Relaxed structures: amorphous As17Se63S20

A learned potential made each cell by melting and quenching, and DFT then relaxed it at 0 K.

A cell of the glass, with its volume free (As16S20Se62), relaxed in r2SCAN+rVV10:
98
Lattice="14.2713 0 0 0 14.2713 0 0 0 14.2713" pbc="T T T"
Se 1.044 4.437 0.003
Se 6.683 12.477 0.016
Se 3.519 1.554 0.279
Se 4.685 5.139 0.462
Se 8.966 8.848 0.562
Se 2.685 7.855 0.958
Se 11.695 1.418 1.186
Se 9.994 3.022 1.218
Se 6.72 8.682 1.201
Se 13.791 7.268 1.649
Se 12.074 5.661 1.734
As 9.324 13.755 1.74
As 1.484 5.939 1.877
Se 7.726 12.009 2.102
Se 0.365 0.537 2.224
As 2.349 1.975 2.317
Se 10.433 8.828 2.42
Se 11.353 12.591 2.429
S 8.66 5.957 2.534
S 13.099 1.964 2.876
As 6.644 6.941 2.904
Se 3.829 10.765 3.024
Se 3.553 8.521 3.146
S 3.672 0.42 3.349
Se 1.568 11.802 3.35
Se 0.105 10.049 3.474
S 9.05 0.849 3.633
Se 10.476 10.789 3.66
S 7.07 0.939 3.788
Se 11.13 4.205 4.569
S 7.529 4.122 4.73
S 7.332 8.231 4.698
As 9.19 5.677 4.754
Se 0.846 6.858 5.043
Se 8.04 12.282 5.136
Se 2.584 0.056 5.233
S 6.574 13.834 5.389
Se 3.79 5.268 5.463
Se 12.923 7.575 5.56
As 13.074 9.995 5.618
S 5.588 8.411 5.747
Se 13.312 13.225 5.674
S 0.822 3.599 6.234
Se 11.29 14.117 6.547
As 3.577 1.752 6.635
Se 7.148 3.509 6.807
As 1.804 5.569 6.847
Se 10.871 3.88 6.9
Se 5.217 6.523 6.861
Se 9.667 12.472 6.914
As 9.159 2.168 7.099
Se 0.241 10.16 7.515
Se 0.387 12.579 7.459
Se 3.485 10.188 7.644
S 1.621 2.372 7.665
Se 7.414 10.033 7.946
Se 5.462 11.416 7.922
Se 4.17 0.211 8.414
Se 13.366 6.206 8.486
Se 8.347 6.274 8.79
S 6.081 1.16 9.014
Se 3.198 8.459 9.252
Se 9.165 2.577 9.477
Se 11.872 7.741 9.515
Se 8.471 11.233 9.64
S 6.725 7.458 9.732
Se 4.635 4.253 9.841
Se 0.082 4.921 10.212
Se 9.416 0.359 10.297
Se 10.161 6.342 10.307
As 12.975 0.2 10.46
Se 5.642 2.337 10.807
Se 13.58 12.173 10.866
Se 2.021 0.975 11.002
S 1.858 5.995 10.977
As 5.434 6.187 11.127
As 2.179 9.582 11.159
Se 5.165 10.819 11.153
Se 10.654 10.212 11.318
As 2.474 12.911 11.589
S 11.094 0.4 11.711
Se 4.885 13.113 11.686
As 8.287 10.215 11.909
Se 0.026 1.312 12.175
Se 11.863 3.584 12.238
Se 1.099 7.661 12.233
Se 7.376 5.464 12.276
S 12.346 5.838 12.632
S 3.985 9.642 12.586
S 8.363 12.267 12.878
Se 9.774 3.425 13.108
Se 11.985 9.842 13.238
As 13.061 12.017 13.237
As 3.178 3.722 13.453
Se 6.442 3.893 13.792
S 0.73 11.039 13.898
Se 1.995 12.849 13.98
S 11.107 6.342 14.085

A cell of the glass, with its volume free (As18S20Se64), relaxed in r2SCAN+rVV10:
102
Lattice="14.4555 0 0 0 14.4555 0 0 0 14.4555" pbc="T T T"
As 6.992 10.273 0.1
Se 8.402 4.089 0.211
Se 5.806 1.126 0.322
As 12.923 6.466 0.333
As 0.641 3.332 0.371
Se 14.131 12.924 0.503
Se 13.794 8.694 0.65
Se 10.663 1.364 1.079
Se 7.343 8.133 1.14
Se 3.191 10.482 1.085
S 1.818 1.579 1.216
S 10.817 6.531 1.157
Se 1.67 5.345 1.3
Se 10.31 10.373 1.53
S 7.075 11.621 1.957
Se 13.359 3.431 2.079
Se 8.124 4.691 2.459
Se 5.893 5.379 2.536
As 14.033 5.728 2.459
As 0.089 11.528 2.472
Se 11.857 0.239 2.747
Se 4.71 3.341 2.653
As 8.903 8.874 2.811
As 4.273 9.312 2.945
Se 3.313 13.009 3.138
Se 6.423 0.352 3.535
Se 2.317 8.122 3.643
S 7.463 10.432 3.584
S 1.167 13.123 3.656
Se 12.596 11.846 3.911
Se 12.58 8.231 4.362
Se 4.189 11.261 4.435
S 10.731 0.407 4.64
As 5.911 2.478 4.554
Se 1.302 3.9 4.742
Se 9.446 13.02 4.681
Se 3.597 6.54 5.028
Se 12.158 3.27 5.12
Se 5.795 7.183 5.072
Se 13.548 10.194 5.278
Se 7.406 13.825 5.452
Se 4.019 1.58 5.771
S 0.268 0.893 5.932
Se 11.388 7.325 6.104
As 14.205 3.086 6.386
Se 3.048 3.623 6.373
Se 5.733 8.973 6.748
S 7.798 9.641 6.66
Se 10.686 3.6 6.945
Se 0.572 7.556 7.084
Se 13.211 6.216 7.326
S 0.403 0.01 7.749
Se 8.602 6.234 7.814
As 10.75 11.009 7.847
S 12.154 12.796 7.79
Se 10.194 1.523 7.89
Se 4.999 12.105 7.881
Se 7.129 3.105 8.132
As 8.949 8.554 8.342
S 2.944 11.561 8.349
Se 2.412 0.503 8.565
As 13.852 11.5 8.574
Se 8.161 13.146 8.744
Se 4.98 3.878 8.779
S 5.179 6.092 8.773
Se 3.167 9.327 8.837
Se 12.3 9.691 9.111
Se 1.019 8.688 9.27
As 7.223 6.211 9.829
Se 9.42 11.478 9.837
S 5.503 0.552 9.888
Se 1.326 4.941 9.867
Se 11.523 1.747 9.974
S 0.402 2.906 10.04
S 7.441 8.465 10.025
As 6.118 12.818 9.966
As 7.485 1.689 10.097
S 1.77 1.507 10.47
Se 14.027 12.607 10.744
S 11.56 5.464 10.805
S 11.141 14.428 11.103
Se 13.089 6.98 11.273
Se 3.208 12.46 11.698
Se 6.98 3.234 11.849
Se 1.143 11.265 11.832
Se 0.604 5.869 11.904
Se 4.057 5.476 11.96
Se 4.437 8.95 12.322
Se 9.283 0.344 12.481
Se 10.992 4.377 12.639
As 4.971 2.131 12.741
Se 5.732 7.012 12.664
Se 13.042 9.907 13.176
Se 2.286 0.877 13.584
As 9.596 6.022 13.744
Se 5.678 13.481 13.75
Se 3.948 4.08 13.807
Se 2.746 8.802 13.928
Se 9.277 10.454 13.873
As 3.242 13.133 13.998
S 12.429 11.801 14.116
S 9.718 14.048 14.448

A cell of the glass, with its volume free (As16S20Se62), relaxed in r2SCAN+rVV10:
98
Lattice="14.111 0 0 0 14.111 0 0 0 14.111" pbc="T T T"
As 12.916 12.243 0.172
Se 2.214 7.269 0.263
Se 7.453 7.313 0.32
Se 4.192 5.967 0.409
Se 10.688 7.846 0.396
Se 13.045 8.095 0.404
S 12.43 3.035 0.605
Se 3.53 3.734 0.725
Se 7.912 13.962 0.669
Se 4.137 11.042 0.841
Se 10.886 10.998 0.792
S 7.286 5.207 0.895
As 11.279 1.127 1.052
Se 4.829 0.209 1.689
Se 9.038 1.794 1.702
As 11.738 4.931 1.652
As 1.322 12.939 2.048
Se 6.573 8.253 2.398
As 4.136 9.332 2.467
Se 6.817 13.094 2.528
S 13.327 8.195 2.636
Se 1.113 4.217 2.827
Se 0.269 0.824 2.928
As 8.037 5.204 3.117
Se 8.223 9.802 3.054
Se 6.356 3.384 3.156
Se 10.141 3.957 3.231
Se 0.856 9.519 3.202
Se 12.073 0.597 3.29
Se 3.152 14.083 3.305
S 0.181 11.626 3.535
S 4.672 10.728 4.12
S 2.754 4.719 4.221
As 9.529 8.137 4.262
Se 13.555 4.253 4.482
Se 2.102 6.776 4.638
Se 11.291 9.8 4.746
Se 6.652 1.834 4.901
As 9.466 12.638 5.446
Se 14.091 6.336 5.599
S 4.718 9.306 5.639
S 7.89 4.897 6.199
Se 8.181 8.348 6.214
Se 0.808 1.674 6.354
Se 4.911 2.442 6.373
Se 9.157 3.043 6.427
S 10.976 6.133 6.368
Se 1.699 10.683 6.54
S 10.555 10.905 6.471
Se 10.562 0.221 6.73
Se 7.437 12.755 6.816
Se 2.451 14.107 7.074
S 3.767 10.263 7.175
Se 11.143 4.166 7.33
Se 5.087 6.153 7.428
As 9.004 6.451 7.461
Se 0.205 9.144 7.481
Se 2.804 6.063 7.987
Se 0.29 2.889 8.213
As 8.579 0.147 8.318
As 5.669 2.835 8.675
S 5.862 7.667 8.858
Se 13.747 12.61 8.866
S 12.511 1.85 9.016
Se 11.498 8.341 9.006
S 3.397 2.893 9.072
Se 1.699 13.692 9.202
Se 5.708 0.49 9.356
As 0.277 10.436 9.58
As 8.476 10.609 9.664
S 3.02 4.765 9.777
Se 13.622 5.624 9.943
Se 6.111 11.024 10.075
Se 9.343 12.792 10.125
S 11.572 6.488 10.153
Se 12.176 10.031 10.492
S 8.937 4.407 10.694
Se 5.984 6.734 10.856
Se 12.445 2.323 11.147
Se 8.307 6.429 11.246
Se 2.921 10.165 11.534
As 6.053 0.907 11.791
Se 8.57 1.195 11.785
Se 9.098 9.585 11.776
S 5.621 3.075 11.955
Se 13.774 0.643 12.123
Se 0.193 5.282 12.123
Se 12.195 12.971 12.14
Se 1.521 7.302 12.153
Se 6.079 11.659 12.33
As 3.336 2.973 12.531
Se 1.795 11.927 12.565
Se 8.968 3.296 12.654
As 4.797 9.721 13.052
Se 3.055 0.785 13.212
Se 9.075 11.341 13.44
S 0.273 10.586 13.637
S 10.614 5.696 13.954

A cell of the glass, with its volume free (As18S20Se64), relaxed in r2SCAN+rVV10:
102
Lattice="14.4852 0 0 0 14.4852 0 0 0 14.4852" pbc="T T T"
Se 8.358 2.022 0.001
Se 6.209 9.177 0.017
Se 2.909 0.781 0.128
As 11.752 2.612 0.35
Se 12.083 9.589 0.577
Se 11.374 5.005 0.688
S 13.987 2.542 0.784
S 2.119 4.375 1.145
Se 1.904 7.873 1.064
S 8.98 11.256 1.12
As 14.388 4.609 1.643
Se 4.241 11.836 1.571
Se 7.846 9.454 1.692
Se 7.726 12.963 1.746
As 14.019 13.781 1.837
As 3.04 6.086 2.283
Se 8.617 4.402 2.383
Se 12.615 8.253 2.422
As 3.063 1.024 2.518
Se 11.935 12.982 2.739
Se 5.187 2.087 2.9
Se 1.876 9.278 2.929
S 1.083 12.588 2.975
Se 4.636 13.674 2.994
Se 4.08 10.067 3.107
S 9.838 1.038 3.227
As 9.431 6.26 3.735
Se 8.33 2.614 3.843
Se 8.628 13.771 3.785
Se 11.892 3.467 4.177
Se 4.787 4.034 4.206
Se 13.086 9.714 4.156
Se 1.675 6.22 4.331
S 14.015 0.857 4.53
Se 11.605 5.718 4.658
As 1.392 3.891 4.86
As 12.191 14.013 4.921
Se 10.997 10.449 5.002
As 0.986 13.636 4.974
Se 6.857 7.84 5.289
Se 8.116 5.856 5.705
Se 4.659 7.199 5.659
S 13.703 12.414 5.849
Se 10.211 8.471 5.946
Se 6.439 11.41 5.875
Se 3.464 3.34 6.013
S 11.677 2.442 6.158
Se 6.586 1.007 6.424
Se 1.94 10.556 6.418
Se 14.345 4.394 6.666
As 9.554 2.827 6.862
Se 8.828 0.518 7.018
Se 4.701 12.466 7.11
S 8.14 11.518 7.273
Se 0.653 8.949 7.479
Se 11.764 7.95 7.689
Se 4.619 7.483 8.045
S 3.569 10.84 7.977
As 13.533 13.131 8.271
Se 11.782 0.07 8.388
Se 0.991 5.548 8.367
Se 5.558 1.105 8.524
Se 8.259 9.691 8.497
Se 6.711 4.635 8.762
S 11.611 4.728 8.784
Se 12.36 11.158 8.848
Se 1.632 0.301 8.975
As 10.309 6.575 9.003
Se 4.457 5.437 9.079
Se 10.214 3.104 9.213
Se 2.629 2.42 9.278
Se 14.272 9.932 9.457
S 6.676 2.657 9.652
As 0.66 3.679 9.893
As 7.047 10.284 10.517
Se 2.118 8.009 10.608
Se 7.036 7.923 10.903
Se 9.261 0.308 11.035
S 11.4 6.914 11.011
Se 1.376 13.933 11.139
Se 11.506 9.03 11.447
Se 3.414 12.799 11.648
Se 1.891 4.514 11.806
Se 3.781 9.195 11.763
As 11.306 13.778 11.764
S 12.836 1.013 11.902
S 8.745 11.064 11.873
Se 0.912 6.622 12.096
Se 5.461 1.345 12.307
Se 11.828 2.866 12.427
S 9.733 9.549 12.747
S 2.885 10.974 12.734
As 6.989 3.192 12.937
Se 5.203 5.988 13.038
As 7.208 7.359 13.278
As 8.44 14.354 13.282
S 10.529 13.774 13.933
S 5.029 0.265 14.166
Se 14.158 10.323 14.238
Se 13.986 12.656 14.171
Se 13.382 5.897 14.338
S 5.767 4.381 14.438

A cell of the glass, with its volume free (As16S20Se62), relaxed in r2SCAN+rVV10:
98
Lattice="14.2405 0 0 0 14.2405 0 0 0 14.2405" pbc="T T T"
S 4.642 5.614 0.15
Se 7.698 4.266 0.165
As 5.062 10.805 0.357
Se 1.147 6.605 0.704
As 5.748 7.496 0.669
Se 7.492 10.726 0.823
Se 1.631 11.8 0.834
Se 3.036 13.627 0.768
Se 9.919 3.933 0.907
Se 7.839 13.034 1.013
Se 11.137 11.714 1.151
S 2.053 2.812 1.344
Se 13.944 2.959 1.541
S 12.889 10.556 1.746
As 3.187 5.991 1.933
Se 10.392 5.913 2.044
S 4.341 7.879 2.447
Se 11.114 0.611 2.542
Se 5.35 0.886 2.626
Se 14.148 12.005 2.809
S 6.924 13.597 2.97
Se 6.33 2.952 3.166
As 10.512 12.625 3.398
Se 7.14 6.348 3.653
As 14.163 5.74 3.77
Se 9.502 9.316 3.793
Se 9.623 1.791 3.878
As 7.151 8.793 3.93
Se 0.741 9.055 3.945
Se 9.314 5.647 4.131
Se 3.265 12.83 4.074
Se 1.154 3.738 4.318
Se 1.842 7.008 4.388
Se 3.932 10.682 4.599
S 12.222 11.971 4.559
S 13.758 0.709 4.682
Se 13.34 2.794 5.252
Se 6.3 3.156 5.525
As 1.798 10.318 5.739
Se 12.831 6.158 5.763
S 4.211 14.044 5.754
Se 10.424 8.849 5.878
Se 10.519 2.281 6.004
S 4.793 4.749 5.952
Se 6.683 8.406 6.249
Se 7.712 14.135 6.175
S 0.621 14.156 6.201
Se 10.352 11.017 6.811
Se 2.937 4.04 6.854
As 9.949 0.135 7.034
Se 6.657 10.631 7.024
S 2.63 8.684 7.061
Se 4.048 12.649 7.472
Se 0.029 5.893 7.576
Se 13.423 13.245 7.595
Se 13.303 9.401 7.788
S 8.522 5.149 8.138
Se 10.738 5.092 8.21
Se 5.463 1.715 8.379
As 0.914 8.013 8.402
Se 8.572 10.845 8.376
As 7.034 14.078 8.509
As 2.49 13.724 8.947
Se 12.895 0.816 9.033
As 8.236 7.21 9.028
Se 9.056 1.014 9.116
S 3.435 4.261 9.129
Se 5.805 6.963 9.254
Se 3.941 10.519 9.823
Se 13.226 10.636 9.844
S 2.641 2.775 10.132
Se 11.143 3.782 10.097
Se 4.224 0.966 10.258
S 2.365 11.964 10.337
Se 5.922 11.427 10.852
Se 14.037 0.392 11.027
As 10.7 13.365 11.009
S 8.872 6.728 11.173
As 13.442 8.642 11.23
As 10.132 9.681 11.226
S 5.939 3.975 11.372
Se 5.472 6.137 11.42
Se 11.811 5.25 11.844
S 8.318 8.524 11.984
As 8.102 3.756 12.061
Se 7.748 1.319 12.19
Se 9.329 11.752 12.173
Se 13.865 4.297 12.328
Se 12.775 13.021 12.301
Se 1.19 9.284 12.437
Se 9.983 0.76 12.691
Se 1.842 7.068 12.757
Se 5.032 12.395 12.755
Se 11.768 9.094 12.903
Se 2.32 0.481 13.016
S 4.813 8.95 13.376
Se 13.367 2.379 13.651
S 2.49 2.7 13.675

A cell of the glass, with its volume free (As18S20Se64), relaxed in r2SCAN+rVV10:
102
Lattice="14.4536 0 0 0 14.4536 0 0 0 14.4536" pbc="T T T"
Se 12.12 4.601 0.102
As 6.993 7.665 0.241
Se 1.359 7.94 0.213
As 9.439 10.596 0.254
S 7.675 0.842 0.6
Se 12.021 7.943 0.875
S 8.851 6.625 0.953
Se 7.28 9.996 1.043
Se 14.372 0.829 1.06
Se 1.273 4.444 1.055
Se 3.459 5.297 1.198
Se 3.197 12.778 1.394
Se 12.114 1.148 1.592
Se 4.447 1.98 1.627
As 6.817 2.615 1.603
S 1.687 11.23 1.703
As 3.158 7.606 1.783
Se 10.514 11.33 2.291
S 13.355 9.001 2.365
Se 10.346 4.04 2.948
As 9.089 7.567 3.029
Se 4.785 11.914 3.006
Se 0.912 3.457 3.16
S 6.865 8.057 3.494
Se 8.884 12.198 3.76
Se 1.936 0.025 3.909
Se 2.025 7.129 3.852
S 5.471 13.77 3.871
Se 12.574 8.237 4.228
Se 9.031 5.455 4.316
As 10.204 14.145 4.296
As 12.106 3.216 4.427
Se 13.904 4.831 4.408
Se 5.068 5.059 4.49
As 13.416 13.325 4.737
S 2.31 9.079 4.816
S 4.054 2.277 4.962
Se 6.387 6.884 5.312
As 3.873 0 5.403
S 11.568 9.853 5.404
Se 0.328 0.769 5.498
Se 8.54 0.876 5.55
Se 0.133 11.437 5.612
Se 5.872 10.139 5.832
As 5.846 3.275 5.905
Se 9.5 9.215 5.851
S 11.563 13.474 6.021
Se 10.969 3.897 6.428
As 3.932 8.728 6.371
Se 7.264 13.722 6.721
S 4.767 11.805 6.876
S 13.937 7.514 7.016
Se 9.633 7.277 7.16
S 3.178 10.601 7.488
Se 11.995 2.149 7.715
Se 2.033 5.141 7.849
Se 13.767 11.03 7.853
Se 4.925 4.065 8.053
Se 14.154 5.665 8.096
Se 2.081 13.519 8.349
Se 6.729 5.523 8.379
Se 0.447 9.1 8.368
As 3.171 1.166 8.661
Se 8.522 4.108 8.937
Se 9.781 11.412 8.88
Se 7.858 13.98 8.992
S 9.7 7.985 9.314
Se 8.305 9.643 9.408
Se 6.6 1.437 9.527
Se 1.375 2.425 9.824
Se 12.276 3.064 9.835
As 1.944 5.299 10.316
Se 4.177 10.775 10.449
Se 4.611 0.601 10.504
S 1.974 10.797 10.645
Se 2.711 7.616 10.725
As 1.854 13.041 10.704
Se 13.915 13.025 10.688
Se 10.894 11.745 10.914
Se 10.338 2.292 10.957
As 8.971 4.259 11.328
Se 3.981 4.468 11.278
Se 6.115 7.911 11.295
S 12.63 6.332 11.406
Se 13.526 8.271 11.922
Se 1.316 1.59 12.007
As 13.625 0.409 12.203
Se 7.113 2.975 12.217
As 4.246 6.673 12.296
Se 9.888 13.326 12.34
S 7.841 7.466 12.608
Se 4.705 11.519 12.623
Se 13.589 4.8 12.664
Se 11.88 9.192 13.361
S 8.382 12.203 13.491
Se 4.405 1.478 13.808
S 4.058 9.847 13.893
Se 5.988 14.229 13.925
S 14.335 13.664 13.999
As 1.816 10.21 14.072
Se 6.837 4.216 14.203
Se 11.221 2.443 14.286
